Relaxed surfaces of Nb12SnGe3 (Fm-3)

Miller indices refer to the conventional cell with roughly a = 10.4 Å. A slab's termination, or an adsorbate's site, needn't be the most stable one. Unless it was free, the lattice is the bulk crystal's, which may come from another functional.

A (111) slab (12 Ge, 48 Nb and 4 Sn atoms), relaxed in r2SCAN:
64
Lattice="7.3368 0 0 0 12.7077 0 0 0 26.761" pbc="T T F"
Sn 0.016 12.692 7.419
Nb 3.029 0.547 8.296
Nb 5.37 2.345 8.308
Nb 2.612 3.404 8.33
Nb 1.638 8.752 8.345
Nb 6.285 9.821 8.321
Nb 6.721 6.907 8.351
Ge 7.326 4.227 9.063
Ge 3.674 10.604 9.091
Nb 5.478 0.12 9.652
Nb 1.048 1.538 9.657
Nb 4.456 4.677 9.652
Nb 1.809 6.512 9.664
Nb 4.711 7.887 9.662
Nb 0.819 11.029 9.666
Ge 3.673 2.109 10.508
Ge 7.329 8.478 10.531
Nb 6.374 2.57 11.083
Nb 1.919 4.249 11.076
Nb 6.364 5.892 11.068
Nb 2.723 8.92 11.091
Nb 5.583 10.593 11.096
Nb 2.708 12.248 11.11
Ge 3.668 6.356 11.945
Ge 7.335 12.706 11.938
Nb 4.614 0.531 12.614
Nb 1.829 2.089 12.609
Nb 4.566 3.736 12.595
Nb 0.942 6.89 12.607
Nb 5.487 8.446 12.612
Nb 0.902 10.082 12.625
Sn 7.335 4.238 13.369
Sn 3.671 10.588 13.392
Nb 6.391 1.587 14.147
Nb 2.767 4.744 14.136
Nb 5.518 6.38 14.149
Nb 1.839 0.029 14.152
Nb 2.726 7.935 14.154
Nb 6.439 11.09 14.166
Ge 3.67 2.12 14.823
Ge 0.001 8.469 14.816
Nb 0.961 2.578 15.651
Nb 5.422 4.233 15.665
Nb 0.946 5.906 15.67
Nb 4.642 8.933 15.692
Nb 1.749 10.577 15.685
Nb 4.631 12.255 15.678
Ge 3.676 6.348 16.23
Ge 7.333 0.009 16.253
Nb 2.62 0.579 17.104
Nb 5.528 1.998 17.109
Nb 2.85 3.796 17.095
Nb 6.294 6.939 17.099
Nb 1.859 8.313 17.097
Nb 6.549 10.148 17.109
Ge 7.331 4.222 17.67
Ge 3.679 10.599 17.698
Nb 4.72 5.004 18.44
Nb 2.03 6.074 18.416
Nb 4.284 7.919 18.41
Nb 1.056 11.422 18.431
Nb 0.639 1.571 18.465
Nb 5.635 12.48 18.453
Sn 3.652 2.133 19.342

A (111) slab (6 Ge, 24 Nb and 2 Sn atoms), relaxed in r2SCAN with the first 12 atoms held:
32
Lattice="7.3368 0 0 -3.6684 6.3539 0 0 0 25.9764" pbc="T T F"
Nb -0.961 2.62 11.096
Nb 1.88 4.211 11.096
Nb -0.919 5.876 11.096
Ge 0 0 11.883
Nb 4.587 0.583 12.596
Nb 1.88 2.09 12.596
Nb 4.539 3.681 12.596
Sn 0 4.236 13.38
Nb 1.789 0.028 14.165
Nb 6.418 1.535 14.165
Nb 2.798 4.791 14.165
Ge 3.668 2.118 14.878
Sn 0 0 7.411
Nb 2.998 0.494 8.304
Nb 5.41 2.349 8.304
Nb 2.597 3.511 8.304
Ge 0 4.236 9.066
Nb 5.467 0.109 9.64
Nb 1.03 1.565 9.64
Nb 4.509 4.68 9.64
Ge 3.668 2.118 10.454
Nb 0.952 2.585 15.699
Nb -1.906 4.237 15.699
Nb 0.954 5.886 15.699
Ge 0 0 16.267
Nb 2.616 0.595 17.12
Nb 5.513 1.968 17.12
Nb 2.876 3.791 17.12
Ge 0 4.236 17.737
Nb 0.593 1.559 18.439
Nb -2.615 5.06 18.439
Nb 2.021 6.088 18.439

A (100) slab (12 Ge, 48 Nb and 4 Sn atoms), relaxed in r2SCAN with the first 28 atoms held:
64
Lattice="7.3368 0 0 0 14.6736 0 0 0 25.1558" pbc="T T F"
Ge 0 0 11.279
Nb 4.629 0.87 11.279
Nb 6.467 2.707 11.279
Sn 3.668 3.668 11.279
Nb 0.87 4.629 11.279
Nb 2.707 6.467 11.279
Ge 0 7.337 11.279
Nb 4.629 8.207 11.279
Nb 6.467 10.044 11.279
Sn 3.668 11.005 11.279
Nb 0.87 11.966 11.279
Nb 2.707 13.803 11.279
Nb 1.789 1.789 12.578
Nb 5.548 5.548 12.578
Nb 1.789 9.126 12.578
Nb 5.548 12.885 12.578
Nb 6.418 0.919 13.809
Nb 0.919 6.418 13.809
Nb 6.418 8.255 13.809
Nb 0.919 13.755 13.809
Ge 3.668 0 13.873
Nb 4.587 2.75 13.937
Ge 0 3.668 13.873
Nb 2.75 4.587 13.937
Ge 3.668 7.337 13.873
Nb 4.587 10.087 13.937
Ge 0 11.005 13.873
Nb 2.75 11.924 13.937
Nb 2.003 1.967 7.501
Nb 5.333 5.37 7.501
Ge 3.683 0.048 8.717
Nb 4.574 2.785 8.699
Ge 0 3.668 8.716
Nb 2.763 4.552 8.699
Ge 3.654 7.289 8.717
Nb 6.502 0.893 8.801
Nb 0.835 6.444 8.801
Nb 6.415 8.193 8.794
Nb 4.535 10.078 8.758
Ge 0 11.005 8.795
Nb 2.802 11.933 8.758
Nb 0.922 13.817 8.794
Nb 1.795 9.127 9.773
Nb 5.542 12.884 9.773
Nb 1.806 1.797 9.941
Nb 5.531 5.54 9.941
Nb 1.842 1.836 15.178
Nb 5.495 5.501 15.178
Nb 1.859 9.183 15.309
Nb 5.478 12.828 15.309
Nb 4.437 0.96 16.33
Nb 2.9 6.377 16.33
Nb 4.529 8.262 16.328
Nb 6.402 10.148 16.289
Nb 0.935 11.863 16.289
Nb 2.808 13.749 16.328
Nb 6.402 2.835 16.372
Ge 3.668 3.668 16.431
Nb 0.935 4.502 16.372
Ge 3.668 11.005 16.434
Sn 0.045 7.338 16.671
Sn 7.292 14.672 16.671
Nb 1.801 2.075 17.634
Nb 5.536 5.262 17.634

A (311) slab (12 Ge, 48 Nb and 4 Sn atoms), relaxed in r2SCAN with the first 21 atoms held:
64
Lattice="7.3368 0 0 -3.6684 12.1667 0 0 0 27.2525" pbc="T T F"
Sn 3.668 5.53 11.67
Nb 6.418 0.303 12.003
Nb 5.548 3.276 12.044
Nb -0.87 6.4 12.08
Ge 3.668 1.106 12.452
Nb 0.919 1.964 12.786
Nb -1.789 11.021 12.822
Nb 4.629 8.061 12.863
Ge 0 8.849 13.235
Nb 1.789 6.677 13.647
Nb 2.707 9.636 13.606
Nb 2.75 3.566 13.683
Ge 0 4.424 14.017
Nb 5.457 2.254 14.425
Nb 0.87 11.298 14.389
Nb 4.587 5.228 14.466
Sn 0 0 14.799
Nb -0.919 6.939 15.131
Nb 2.798 0.869 15.209
Nb -1.789 9.913 15.172
Ge 3.668 7.742 15.581
Nb 5.121 5.701 7.536
Nb 6.172 2.533 7.7
Ge 3.542 3.476 7.879
Nb 1.708 1.386 8.192
Nb 0.76 4.077 8.26
Nb -2.672 10.051 8.411
Sn 0.062 11.14 8.372
Nb 2.064 9.025 8.912
Nb 2.67 5.834 8.995
Nb 2.952 11.878 9.046
Ge -0.027 6.632 9.381
Nb 5.515 4.449 9.639
Nb 4.643 1.426 9.692
Nb 4.597 7.485 9.717
Ge 0.006 2.217 10.183
Nb 1.808 0.031 10.405
Nb 2.69 3.005 10.487
Nb -0.902 9.134 10.497
Ge 3.696 9.948 10.981
Nb 1.823 7.846 11.204
Nb 0.868 4.712 11.253
Nb 0.969 10.769 11.267
Nb 0.992 2.573 15.96
Nb 1.872 5.493 16.034
Nb 0.898 8.526 15.982
Ge 3.677 3.311 16.298
Nb 2.706 10.212 16.732
Nb 5.467 1.096 16.846
Nb -0.96 4.108 16.761
Ge -0.011 11.039 17.007
Nb 4.475 5.778 17.421
Nb -2.695 11.861 17.585
Nb -1.846 8.783 17.672
Sn -0.028 6.544 18.114
Nb 2.922 1.39 18.215
Nb 2.751 7.497 18.185
Nb 2.032 4.163 18.325
Ge 0.072 2.144 18.535
Nb 4.741 3.134 18.823
Nb 0.835 9.256 18.965
Nb 1.706 11.889 19.046
Ge 3.606 9.874 19.312
Nb -1.077 10.845 19.523

A (211) slab (15 Ge, 60 Nb and 5 Sn atoms), relaxed in r2SCAN:
80
Lattice="7.3368 0 0 0 17.9715 0 0 0 24.4172" pbc="T T F"
Nb 6.246 0.74 7.702
Nb 0.963 5.064 7.708
Nb 6.259 9.64 7.722
Nb 1.035 14.14 7.722
Sn 3.693 6.109 7.822
Nb 5.666 3.936 8.026
Nb 1.675 8.529 8.036
Nb 1.827 17.396 8.014
Nb 5.608 13.017 8.064
Ge 3.649 15.07 8.1
Ge 3.627 1.54 8.156
Ge 3.619 10.549 8.154
Nb 0.828 2.226 8.574
Nb 6.582 6.713 8.61
Nb 0.757 11.221 8.596
Nb 6.575 15.661 8.573
Nb 2.694 12.79 9.508
Nb 4.586 17.226 9.519
Nb 2.687 3.743 9.578
Nb 4.648 8.283 9.56
Nb 5.516 2.312 10.045
Nb 1.787 6.793 10.007
Nb 5.557 11.286 10
Nb 1.833 15.753 10.071
Sn 7.332 0.006 10.22
Ge 0.003 4.49 10.212
Ge 7.319 8.999 10.174
Ge 0.026 13.503 10.216
Nb 4.613 5.207 10.581
Nb 2.675 9.663 10.601
Nb 4.637 14.222 10.581
Nb 2.789 0.724 10.689
Nb 6.365 6.787 11.601
Nb 0.897 11.237 11.641
Nb 0.977 2.308 11.689
Nb 6.397 15.714 11.718
Ge 3.668 2.995 12.209
Nb 1.926 5.219 12.15
Ge 3.649 7.491 12.194
Nb 5.477 9.698 12.178
Sn 3.668 11.981 12.209
Nb 1.86 14.264 12.239
Ge 3.688 16.471 12.223
Nb 5.411 0.772 12.267
Nb 6.359 3.682 12.728
Nb 0.939 8.248 12.699
Nb 6.439 12.725 12.777
Nb 0.972 17.175 12.817
Nb 4.548 5.266 13.728
Nb 2.723 0.784 13.836
Nb 2.699 9.74 13.836
Nb 4.661 14.299 13.816
Ge 7.334 1.5 14.205
Sn 0.005 5.984 14.197
Ge 7.311 10.459 14.201
Ge 0.018 14.963 14.243
Nb 5.504 8.209 14.346
Nb 1.821 3.679 14.372
Nb 1.78 12.676 14.417
Nb 5.55 17.169 14.41
Nb 4.65 2.248 14.839
Nb 2.751 6.736 14.898
Nb 4.643 11.172 14.909
Nb 2.688 15.679 14.857
Nb 6.508 3.764 15.843
Nb 0.762 8.3 15.844
Nb 6.58 12.741 15.821
Nb 0.755 17.249 15.807
Ge 3.709 4.451 16.262
Ge 3.688 8.892 16.317
Ge 3.718 13.413 16.263
Nb 1.671 2.055 16.391
Nb 5.51 6.566 16.403
Nb 1.729 10.945 16.353
Nb 5.661 15.433 16.381
Sn 3.644 17.853 16.595
Nb 6.374 0.927 16.71
Nb 1.09 5.251 16.716
Nb 6.302 9.822 16.696
Nb 1.078 14.322 16.695

A (110) slab (9 Ge, 36 Nb and 3 Sn atoms), relaxed in r2SCAN with the first 16 atoms held:
48
Lattice="7.3368 0 0 0 10.3758 0 0 0 24.915" pbc="T T F"
Ge 3.668 0 11.058
Ge 0 2.594 11.058
Sn 3.668 5.188 11.058
Ge 0 7.782 11.058
Nb 6.376 0 11.929
Nb 4.587 2.53 11.977
Nb 6.467 5.188 12.019
Nb 4.587 7.846 11.977
Nb 1.88 1.299 12.847
Nb 1.88 9.077 12.847
Nb 1.789 3.889 12.938
Nb 1.789 6.487 12.938
Nb 4.539 0 13.766
Nb 6.418 2.658 13.808
Nb 6.418 7.718 13.808
Nb 4.629 5.188 13.857
Sn 0.102 0 7.422
Ge 0.147 5.188 7.647
Ge 3.521 2.627 7.716
Ge 3.521 7.749 7.716
Nb 2.814 5.188 8.2
Nb 2.928 0 8.321
Nb 0.8 2.673 8.299
Nb 0.8 7.703 8.299
Nb 5.479 1.301 9.231
Nb 5.549 3.874 9.163
Nb 5.549 6.501 9.163
Nb 5.479 9.074 9.231
Nb 1.017 0 10.163
Nb 2.639 2.516 10.217
Nb 0.972 5.188 10.188
Nb 2.639 7.86 10.217
Sn 0.014 0 14.645
Ge 3.659 2.586 14.654
Ge 0.026 5.188 14.693
Ge 3.659 7.789 14.654
Nb 2.725 0 15.835
Nb 0.991 2.653 15.815
Nb 2.693 5.188 15.787
Nb 0.991 7.723 15.815
Nb 5.512 3.888 16.383
Nb 5.512 6.488 16.383
Nb 5.474 1.315 16.45
Nb 5.474 9.061 16.45
Nb 3.014 2.556 17.299
Nb 0.691 5.188 17.316
Nb 3.014 7.82 17.299
Nb 0.729 0 17.356

A (210) slab (15 Ge, 60 Nb and 5 Sn atoms), relaxed in r2SCAN with the first 30 atoms held:
80
Lattice="10.3758 0 0 5.1879 11.6005 0 0 0 26.2658" pbc="T T F"
Ge 5.188 6.96 11.392
Sn 10.376 6.96 11.392
Nb 10.376 11.57 11.916
Nb 10.376 0.027 12.03
Nb 3.889 4.698 12.523
Nb 6.487 4.698 12.523
Nb 2.53 1.739 12.55
Nb 7.846 1.739 12.55
Nb 9.077 4.583 12.581
Nb 11.675 4.583 12.581
Nb 7.718 7.541 12.554
Nb 13.034 7.541 12.554
Ge 7.782 10.44 12.552
Ge 12.97 10.44 12.552
Nb 5.188 9.254 13.074
Nb 10.376 9.311 13.188
Sn 5.188 2.32 13.712
Ge 10.376 2.32 13.712
Nb 5.188 6.93 14.236
Nb 10.376 6.987 14.35
Nb 1.299 0.057 14.843
Nb 9.077 0.057 14.843
Nb 2.53 2.901 14.874
Nb 7.846 2.901 14.874
Ge 2.594 5.8 14.872
Ge 7.782 5.8 14.872
Nb 7.846 8.699 14.87
Nb 12.906 8.699 14.87
Nb 9.077 11.543 14.901
Nb 11.675 11.543 14.901
Nb 10.376 9.347 7.492
Nb 2.611 5.03 8
Nb 7.765 5.03 8
Ge 7.849 8.089 8.008
Ge 12.902 8.089 8.008
Nb 7.981 10.874 7.996
Nb 12.771 10.874 7.996
Nb 3.814 2.307 8.103
Nb 6.562 2.307 8.103
Nb 1.412 2.412 8.091
Nb 8.964 2.412 8.091
Nb 10.376 7.049 8.556
Nb 5.188 7.223 8.6
Sn 5.188 11.544 8.908
Ge 10.376 11.586 9.143
Nb 10.376 4.605 9.498
Nb 5.188 4.729 9.559
Nb 2.64 0.594 10.155
Nb 7.735 0.594 10.155
Nb 7.712 6.342 10.165
Nb 13.04 6.342 10.165
Nb 9.065 9.334 10.228
Nb 11.687 9.334 10.228
Ge 2.601 3.515 10.337
Ge 7.774 3.515 10.337
Nb 6.474 9.242 10.253
Nb 14.278 9.242 10.253
Nb 5.188 2.33 10.756
Nb 10.376 2.316 10.814
Nb 5.188 4.642 15.415
Nb 10.376 4.568 15.4
Ge 10.376 9.291 15.924
Sn 5.188 9.282 16.109
Nb 10.376 2.278 16.585
Nb 5.188 2.333 16.653
Ge 2.623 1.192 17.096
Ge 7.753 1.192 17.096
Nb 3.855 6.837 17.089
Nb 6.52 6.837 17.089
Nb 9.071 7.051 17.061
Nb 11.681 7.051 17.061
Nb 2.661 4.223 17.237
Nb 7.714 4.223 17.237
Nb 7.99 9.982 17.195
Nb 12.762 9.982 17.195
Nb 10.376 0.098 17.579
Nb 10.376 11.432 17.688
Ge 5.188 4.664 18.114
Sn 10.376 4.719 18.333
Nb 10.376 9.093 18.6

A (331) slab (15 Ge, 60 Nb and 5 Sn atoms), relaxed in r2SCAN with the first 31 atoms held:
80
Lattice="7.3368 0 0 3.6684 15.9902 0 0 0 27.1916" pbc="T T F"
Nb 1.88 2.516 11.468
Nb 8.255 14.58 11.5
Nb 4.629 6.533 11.559
Ge 3.668 9.257 11.811
Nb 6.418 4.06 12.092
Nb 5.548 15.978 12.064
Nb 2.798 12.003 12.151
Ge 7.337 6.733 12.406
Nb 4.539 1.463 12.66
Nb 8.255 9.406 12.719
Nb 5.457 13.478 12.747
Ge 3.668 4.208 13.001
Nb 2.707 6.932 13.253
Nb 5.457 10.949 13.343
Nb 10.087 14.875 13.312
Sn 7.337 1.683 13.596
Nb 5.548 8.408 13.849
Nb 8.255 4.481 13.88
Nb 8.298 12.424 13.939
Ge 7.337 15.149 14.191
Nb 5.548 5.879 14.445
Nb 2.798 1.904 14.531
Nb 2.75 9.951 14.472
Ge 3.668 12.624 14.786
Nb 8.207 7.354 15.041
Nb 5.457 3.379 15.127
Nb 4.587 15.297 15.1
Ge 7.337 10.099 15.381
Nb 6.376 12.824 15.633
Nb 5.457 0.85 15.723
Nb 2.75 4.776 15.692
Nb 3.061 0.204 7.593
Nb 5.319 1.854 8.25
Nb 4.293 13.532 8.178
Ge 7.243 8.416 8.51
Nb 2.599 2.808 8.614
Nb 6.636 11.024 8.624
Nb 9.198 15.265 8.706
Sn 3.742 5.878 8.819
Nb 1.007 0.477 9.111
Nb 4.521 8.652 9.183
Nb 9.187 12.718 9.239
Ge 7.338 3.347 9.594
Nb 6.358 14.131 9.591
Nb 6.607 6.099 9.713
Nb 9.157 10.103 9.767
Ge 3.655 0.798 10.143
Nb 4.628 11.566 10.16
Nb 4.494 3.509 10.293
Nb 1.824 7.6 10.354
Ge 3.674 14.294 10.721
Nb 6.388 1.022 10.847
Nb 1.793 5.089 10.949
Nb 6.319 9.02 10.964
Sn 7.329 11.802 11.278
Sn 3.641 7.572 15.959
Nb 4.706 10.34 16.188
Nb 0.945 2.346 16.34
Nb 9.224 14.271 16.255
Ge 7.32 5.053 16.48
Nb 9.2 11.762 16.836
Nb 6.364 7.748 16.854
Nb 6.511 15.847 16.904
Ge 3.687 2.562 17.046
Nb 9.147 9.293 17.523
Nb 4.422 13.27 17.462
Ge 0.011 0.022 17.6
Nb 4.632 5.217 17.588
Nb 1.722 6.674 18.007
Nb 6.325 2.84 18.092
Nb 6.534 10.671 18.105
Sn 7.285 13.463 18.364
Nb 1.816 4.092 18.472
Nb 4.737 0.539 18.575
Nb 4.592 8.35 18.644
Ge 3.829 10.92 18.643
Nb 2.03 1.518 18.949
Nb 6.674 5.779 19.076
Ge 7.262 8.404 19.32
Nb 4.294 3.171 19.595

A (312) slab (24 Ge, 96 Nb and 8 Sn atoms), relaxed in r2SCAN:
128
Lattice="12.7077 0 0 4.2359 15.8493 0 0 0 26.5003" pbc="T T F"
Nb 7.225 14.437 7.58
Nb 10.023 14.942 7.735
Nb 12.324 12.382 8.224
Sn 6.319 3.294 8.325
Nb 9.189 12.545 8.283
Nb 3.967 1.136 8.536
Ge 14.862 11.223 8.481
Nb 8.272 5.427 8.641
Nb 12.661 9.623 8.554
Nb 4.039 13.239 8.622
Ge 12.72 15.236 8.596
Ge 4.286 7.419 8.726
Nb 9.199 2.107 8.823
Nb 4.787 10.051 8.764
Nb 8 10.147 8.888
Nb 12.175 2.383 8.998
Nb 5.869 15.657 9.382
Nb 11.181 0.119 9.527
Nb 9.974 7.738 9.451
Nb 6.936 7.939 9.528
Sn 12.733 6.744 9.596
Nb 6.324 12.758 9.711
Nb 6.243 0.795 9.822
Nb 10.412 4.768 9.826
Nb 14.839 8.803 9.79
Ge 2.126 2.782 9.928
Ge 10.602 10.721 9.929
Ge 8.462 14.634 9.985
Nb 2.84 5.561 10.076
Nb 11.103 13.541 10.118
Nb 14.387 13.582 10.055
Nb 5.85 5.693 10.173
Nb 8.021 3.379 10.76
Nb 3.719 11.309 10.79
Nb 13.263 11.273 10.826
Nb 4.743 3.436 10.864
Nb 12.636 4.177 11.123
Nb 8.493 0.392 11.179
Ge 10.576 2.261 11.245
Sn 6.334 10.175 11.245
Nb 8.496 12.114 11.173
Ge 8.456 6.213 11.269
Nb 4.13 8.221 11.299
Ge 4.242 14.098 11.251
Nb 0.458 1.097 11.426
Nb 3.745 1.095 11.445
Nb 9.025 9.001 11.523
Nb 12.201 9.036 11.544
Nb 11.096 6.817 12.171
Nb 14.349 6.783 12.161
Nb 6.867 14.688 12.222
Nb 10.108 14.731 12.251
Nb 2.125 3.795 12.517
Nb 14.87 15.594 12.537
Ge 6.346 1.703 12.563
Ge 4.223 5.688 12.568
Nb 6.357 7.571 12.56
Ge 14.798 9.63 12.61
Nb 10.593 11.579 12.618
Sn 12.763 13.57 12.581
Nb 6.794 4.514 12.845
Nb 10.11 4.526 12.831
Nb 15.388 12.396 12.935
Nb 5.838 12.46 12.947
Nb 8.988 2.258 13.553
Nb 12.145 2.321 13.565
Nb 4.716 10.191 13.669
Nb 8.031 10.204 13.655
Sn 2.063 1.148 13.919
Nb 4.232 3.138 13.883
Ge 12.736 5.087 13.891
Nb 8.468 7.146 13.941
Ge 10.603 9.03 13.932
Ge 8.48 13.015 13.937
Nb 12.7 10.922 13.983
Nb 4.191 14.972 13.963
Nb 8.954 15.836 14.25
Nb 7.959 0.029 14.278
Nb 3.73 7.9 14.329
Nb 13.185 7.934 14.339
Nb 2.625 5.682 14.957
Nb 5.801 5.716 14.978
Nb 11.081 13.623 15.055
Nb 14.368 13.62 15.075
Ge 10.584 0.62 15.249
Nb 10.696 6.497 15.201
Ge 6.37 8.504 15.231
Nb 6.33 2.603 15.327
Sn 8.492 4.542 15.256
Ge 4.25 12.456 15.255
Nb 6.333 14.326 15.321
Nb 14.897 10.54 15.377
Nb 10.083 11.281 15.636
Nb 1.562 3.444 15.674
Nb 11.107 3.408 15.71
Nb 6.805 11.338 15.74
Nb 8.976 9.025 16.327
Nb 0.439 1.135 16.446
Nb 3.723 1.177 16.382
Nb 11.986 9.156 16.424
Ge 6.364 0.083 16.515
Ge 4.224 3.997 16.572
Ge 12.7 11.935 16.572
Nb 12.694 5.914 16.71
Nb 4.413 9.949 16.675
Nb 8.583 13.922 16.678
Nb 8.501 1.959 16.789
Sn 14.801 7.974 16.905
Nb 7.889 6.778 16.972
Nb 4.852 6.979 17.05
Nb 16.352 14.598 16.974
Nb 13.192 14.909 17.118
Nb 15.359 12.335 17.502
Nb 6.826 4.57 17.612
Nb 10.039 4.666 17.736
Nb 5.627 12.61 17.677
Ge 10.54 7.298 17.774
Nb 10.786 1.478 17.878
Nb 2.165 5.094 17.947
Nb 6.553 9.29 17.86
Ge 6.341 15.331 17.905
Ge 12.671 3.494 18.02
Nb 10.858 13.581 17.964
Nb 5.636 2.172 18.217
Sn 8.507 11.424 18.175
Nb 2.502 2.335 18.276
Nb 9.038 15.624 18.765
Nb 7.6 0.28 18.92

A (201) slab (15 Ge, 60 Nb and 5 Sn atoms), relaxed in r2SCAN with the first 30 atoms held:
80
Lattice="10.3758 0 0 -5.1879 11.6005 0 0 0 26.3805" pbc="T T F"
Ge -2.594 10.44 11.451
Ge 2.594 10.44 11.451
Nb -2.53 5.798 12.03
Nb 2.53 5.798 12.03
Nb 3.889 1.189 12.554
Nb 6.487 1.189 12.554
Nb 5.188 4.002 12.584
Nb 0 4.117 12.642
Ge 0 6.96 12.611
Sn 5.188 6.96 12.611
Nb 0 9.804 12.581
Nb 5.188 9.919 12.638
Nb 1.299 1.131 12.669
Nb 9.077 1.131 12.669
Nb -2.53 8.122 13.192
Nb 2.53 8.122 13.192
Ge 2.594 3.48 13.771
Ge 7.782 3.48 13.771
Nb -2.658 10.439 14.35
Nb 2.658 10.439 14.35
Ge 0 0 14.931
Sn 5.188 0 14.931
Nb 0 2.844 14.901
Nb -1.299 5.829 14.874
Nb 1.299 5.829 14.874
Nb 0 8.642 14.904
Nb 5.188 2.958 14.958
Nb 3.889 5.772 14.989
Nb 6.487 5.772 14.989
Nb 5.188 8.757 14.962
Nb -2.715 7.99 7.597
Sn -0.001 9.353 7.766
Nb 0.04 0.703 8.013
Nb 5.207 0.845 8.048
Ge 5.284 9.333 7.993
Nb -1.21 3.525 8.086
Nb 1.208 3.51 8.101
Nb 6.392 3.566 8.147
Nb -0.095 6.447 8.066
Nb 5.235 6.521 8.058
Nb 3.954 3.504 8.161
Nb 2.727 10.225 8.662
Nb -2.622 10.359 8.679
Ge -2.596 5.829 9.237
Ge 2.581 5.784 9.179
Nb 7.713 1.083 9.588
Nb 2.663 1.171 9.56
Nb -0.02 5.242 10.243
Nb 5.207 5.201 10.218
Nb 3.868 8.116 10.18
Nb 5.165 11.016 10.219
Nb 0.016 11.083 10.224
Nb -1.29 8.116 10.289
Nb 1.297 8.097 10.296
Nb 6.513 8.165 10.267
Sn -0.001 2.291 10.386
Ge 5.191 2.309 10.356
Nb 7.734 3.491 10.842
Nb 2.647 3.514 10.862
Nb 2.514 1.245 15.4
Nb 7.858 1.202 15.435
Ge -2.597 8.117 15.927
Ge 2.578 8.131 16.012
Nb 2.677 3.486 16.675
Nb 7.724 3.461 16.668
Nb -3.9 10.392 17.143
Nb 3.926 10.452 17.136
Ge 5.224 4.605 17.24
Nb -0.156 7.511 17.216
Nb -1.31 10.356 17.186
Nb 1.296 10.4 17.172
Nb -0.007 1.501 17.283
Nb 5.349 7.479 17.266
Nb 5.197 1.67 17.368
Sn 0.025 4.578 17.37
Nb 2.79 5.904 17.547
Nb -2.612 5.999 17.703
Ge 2.631 1.058 18.072
Ge 7.75 1.059 18.106
Nb -2.589 8.32 18.611

A (321) slab (24 Ge, 96 Nb and 8 Sn atoms), relaxed in r2SCAN with the first 48 atoms held:
128
Lattice="12.7077 0 0 -4.2359 15.8493 0 0 0 25.8745" pbc="T T F"
Nb 5.876 13.035 11.221
Nb 2.62 13.074 11.237
Nb 11.145 5.038 11.271
Nb 1.535 5.082 11.289
Nb -2.142 13.841 11.55
Ge 6.354 0 11.602
Ge 8.472 3.962 11.602
Sn -2.118 7.925 11.602
Nb 2.09 9.877 11.552
Ge 0 11.887 11.602
Nb 10.614 2.009 11.655
Nb 6.382 5.972 11.652
Nb -2.673 10.812 11.933
Nb 6.937 10.767 11.915
Nb 2.596 2.814 11.984
Nb 5.851 2.775 11.968
Nb 0.502 0.621 12.623
Nb 3.758 0.582 12.607
Nb 4.791 8.434 12.657
Nb 7.889 8.479 12.676
Nb 8.447 1.388 12.936
Nb 8.444 13.274 12.938
Ge 0 3.396 12.989
Nb 4.26 5.405 13.041
Ge 2.118 7.359 12.989
Nb 0.028 9.368 13.039
Sn 4.236 11.321 12.989
Ge 6.354 15.283 12.989
Nb 0.583 14.163 13.302
Nb 3.681 14.208 13.32
Nb -0.502 6.171 13.354
Nb 8.95 6.211 13.37
Nb 6.856 4.017 14.01
Nb 10.112 3.978 13.994
Nb -1.563 11.83 14.044
Nb 1.535 11.875 14.062
Nb 6.326 0.821 14.325
Nb 2.093 4.784 14.323
Ge 4.236 2.83 14.375
Ge 6.354 6.793 14.375
Nb -2.093 8.801 14.428
Ge 8.472 10.755 14.375
Nb 6.382 12.765 14.425
Sn -2.118 14.717 14.375
Nb 11.172 1.71 14.688
Nb 1.563 1.755 14.706
Nb 5.851 9.568 14.741
Nb 2.596 9.607 14.757
Sn 0.068 13.598 7.5
Nb 4.402 3.529 7.636
Ge 6.187 1.575 7.723
Ge 8.435 5.692 7.721
Nb 0.236 7.542 7.738
Ge -2.23 9.471 7.697
Nb 8.663 11.575 7.709
Nb 3.544 0.52 7.852
Nb 7.805 8.333 7.855
Nb 0.61 0.679 8.076
Nb 4.766 8.534 8.072
Nb 2.559 6.18 8.495
Nb 5.82 6.353 8.552
Nb 6.865 13.842 8.552
Nb -2.7 14.218 8.62
Sn 10.516 1.114 8.735
Nb 10.605 6.988 8.784
Nb 2.231 3.062 8.854
Ge -0.015 5.088 8.922
Ge 2.124 9.032 8.937
Nb 6.518 10.987 8.868
Nb 2.304 15.018 8.858
Ge 4.204 12.949 8.996
Nb 6.879 3.946 9.12
Nb 9.897 3.946 9.16
Nb 1.539 11.784 9.177
Nb -1.649 11.878 9.176
Nb -0.458 9.638 9.821
Nb 4.67 1.627 9.935
Nb 7.909 1.7 9.934
Nb 8.891 9.62 9.879
Nb 4.257 10.425 10.124
Nb 0.071 2.538 10.191
Ge 2.133 0.55 10.336
Sn 4.243 4.535 10.293
Nb 8.488 6.545 10.272
Ge 6.358 8.474 10.324
Ge 8.49 12.448 10.289
Nb 0.057 14.484 10.264
Nb 0.538 7.334 10.545
Nb 3.699 7.37 10.538
Nb 7.964 15.234 10.467
Nb 4.708 15.255 10.576
Nb 3.782 7.355 15.408
Nb 0.539 7.422 15.479
Nb 4.772 15.289 15.454
Nb 7.927 15.304 15.488
Ge 10.593 6.272 15.602
Ge 2.088 14.139 15.619
Nb -0.051 4.292 15.727
Ge -0.008 10.21 15.664
Sn 8.476 2.295 15.798
Nb 4.244 12.192 15.815
Nb 4.196 0.271 15.895
Nb 8.403 8.172 15.853
Nb 4.821 4.988 15.99
Nb 8.983 12.918 16.055
Nb 7.998 5.266 16.15
Nb -0.491 13.009 16.28
Nb 5.694 2.764 16.669
Nb 2.757 2.858 16.736
Nb -2.633 10.688 16.682
Nb 6.912 10.865 16.712
Ge -0.033 1.86 17.027
Nb 6.08 7.703 16.954
Ge 4.204 9.714 17.015
Nb -2.356 15.712 17.041
Nb 10.486 3.92 17.074
Nb 1.952 11.678 17.071
Ge 6.389 13.602 17.068
Sn 2.21 5.717 17.264
Nb -1.434 8.463 17.311
Nb 6.994 0.355 17.405
Nb 10.338 0.458 17.37
Nb 1.533 8.834 17.469
Nb 3.75 14.025 17.846
Nb -0.642 6.03 17.897
Nb 9.32 6.499 17.985
Nb 0.835 14.38 18.023
Nb -0.191 10.984 18.246
